Relaxed structures from a DFT study of B on Si's site next to F on O's site in Si2N2O (Cmc21)

They can include metastable forms, forms that only their symmetry keeps from distorting, and reference structures, such as a clean host or a free molecule. Many lattices were held, and may come from another functional. Learned potentials proposed many of the starting structures, and made any amorphous part.

A supercell with the defect (1 B, 1 F, 64 N, 31 O and 63 Si atoms), relaxed in r2SCAN:
160
Lattice="4.4423 8.2515 -9.7118 -4.4423 -8.2515 -9.7118 -13.327 -2.7505 0" pbc="T T T"
N -1.976 -0.667 -18.686
Si -11.723 -3.512 -17.073
Si -10.448 -0.848 -17.035
Si -7.308 -0.825 -17.003
Si -1.561 -0.81 -17.022
O -13.301 -3.863 -16.879
O -8.877 -1.164 -16.756
N -1.945 0.695 -16.259
N -6.377 -2.063 -16.25
N -2.461 -2.062 -16.249
N -11.383 -2.048 -16.249
N -6.95 0.687 -16.246
Si -7.314 -4.662 -14.583
Si -10.469 -4.649 -14.595
Si -11.757 -1.913 -14.582
Si -6.008 -1.917 -14.576
Si -2.858 -1.918 -14.581
Si -10.454 0.818 -14.597
Si -7.31 0.831 -14.572
Si -1.576 0.838 -14.582
O -8.89 -4.337 -14.349
O -4.432 -1.596 -14.342
O -8.885 1.147 -14.336
O -0.003 1.164 -14.34
N -10.841 -6.157 -13.829
N -11.389 -3.418 -13.822
N -6.386 -3.425 -13.82
N -2.495 -3.426 -13.82
N -10.829 -0.679 -13.824
N -6.929 -0.675 -13.817
N -1.941 -0.672 -13.825
N -6.393 2.077 -13.813
N -2.502 2.076 -13.824
Si -10.472 -6.303 -12.153
Si -7.33 -6.305 -12.161
Si -10.453 -0.825 -12.151
Si -1.558 4.681 -12.152
Si 1.591 4.675 -12.158
Si -11.762 -3.563 -12.149
Si -6.012 -3.571 -12.146
Si -2.867 -3.578 -12.148
Si -7.306 -0.823 -12.145
Si -1.578 -0.824 -12.15
Si -6.014 1.927 -12.144
Si -2.866 1.927 -12.149
O -8.899 -6.622 -11.914
O -13.332 -3.892 -11.902
O -4.441 -3.906 -11.905
O -8.88 -1.154 -11.907
O -4.439 1.608 -11.9
O 0.016 4.363 -11.909
N -15.258 -7.557 -11.399
N -11.371 -7.554 -11.386
N -10.848 -4.805 -11.387
N -6.952 -4.804 -11.391
N -11.383 -2.059 -11.388
N -6.377 -2.061 -11.389
N -2.502 -2.067 -11.395
N -10.819 0.683 -11.392
N -6.938 0.686 -11.389
N -1.948 0.682 -11.393
N -6.382 3.426 -11.381
N -2.473 3.432 -11.396
N 1.973 6.181 -11.397
B -15.572 -10.277 -9.751
Si -14.905 -7.472 -9.727
Si -11.754 -7.418 -9.713
Si -6.137 -7.408 -9.723
Si -10.48 -4.659 -9.713
Si -7.347 -4.645 -9.722
Si -11.757 -1.916 -9.714
Si -6.009 -1.918 -9.714
Si -2.862 -1.947 -9.719
Si -10.454 0.824 -9.717
Si -7.308 0.841 -9.717
Si -1.573 0.816 -9.72
Si -5.988 3.592 -9.723
Si -2.839 3.57 -9.723
Si -1.568 6.33 -9.722
Si 1.575 6.319 -9.729
O -13.333 -7.118 -9.467
O -8.912 -4.295 -9.485
O -4.433 -1.617 -9.46
O -8.882 1.146 -9.469
O -0.004 1.156 -9.477
O -4.409 3.88 -9.486
O 0.006 6.65 -9.489
F -4.602 -7.031 -9.446
N -15.22 -9.041 -9.025
N -11.372 -8.93 -8.964
N -7.03 -6.166 -8.963
N -2.505 -3.472 -8.972
N -11.402 -3.424 -8.95
N -6.397 -3.426 -8.961
N -10.831 -0.679 -8.954
N -6.923 -0.666 -8.961
N -1.936 -0.7 -8.967
N -6.407 2.102 -8.96
N -2.488 2.06 -8.963
N -1.924 4.818 -8.966
N 1.955 4.821 -8.961
N -6.805 4.94 -9.012
N -10.835 -6.169 -8.95
Si -10.474 -6.311 -7.27
Si -7.34 -6.313 -7.276
Si -11.762 -3.565 -7.274
Si -6.019 -3.569 -7.289
Si -2.873 -3.589 -7.297
Si -10.453 -0.826 -7.28
Si -7.304 -0.812 -7.29
Si -1.578 -0.829 -7.29
Si -2.873 1.929 -7.293
Si -6.026 1.953 -7.291
Si -1.558 4.68 -7.291
Si 1.592 4.679 -7.285
O -4.451 1.625 -7.05
O -8.905 -6.641 -7
O -13.333 -3.887 -7.024
O -4.448 -3.907 -7.043
O -8.877 -1.148 -7.048
O 0.016 4.367 -7.037
N -15.263 -7.583 -6.567
N -6.398 3.471 -6.56
N -10.845 -4.803 -6.508
N -6.955 -4.803 -6.533
N -11.376 -2.063 -6.512
N -6.375 -2.054 -6.537
N -2.497 -2.077 -6.543
N -10.823 0.681 -6.522
N -6.945 0.702 -6.539
N -1.961 0.679 -6.535
N -2.486 3.438 -6.541
Si -7.319 -4.66 -4.857
Si -5.999 -1.913 -4.865
Si -2.855 -1.925 -4.866
Si -7.31 0.839 -4.865
Si -1.577 0.832 -4.866
Si -10.471 -4.651 -4.829
Si -11.757 -1.918 -4.838
Si -10.46 0.822 -4.845
O -8.891 -4.335 -4.6
O -4.426 -1.597 -4.615
O -8.885 1.137 -4.606
O -0.006 1.165 -4.621
N -6.38 -3.422 -4.111
N -2.487 -3.438 -4.122
N -10.845 -0.68 -4.072
N -6.91 -0.663 -4.11
N -1.926 -0.683 -4.107
N -2.505 2.077 -4.116
N -11.377 -3.402 -4.044
Si -10.436 -0.822 -2.402
Si -7.284 -0.809 -2.439
Si -1.558 -0.809 -2.429
Si -11.72 -3.528 -2.346
O -8.853 -1.119 -2.205
O -13.309 -3.8 -2.14
N -6.374 -2.062 -1.684
N -1.985 0.697 -1.684
N -11.224 -2.082 -1.514
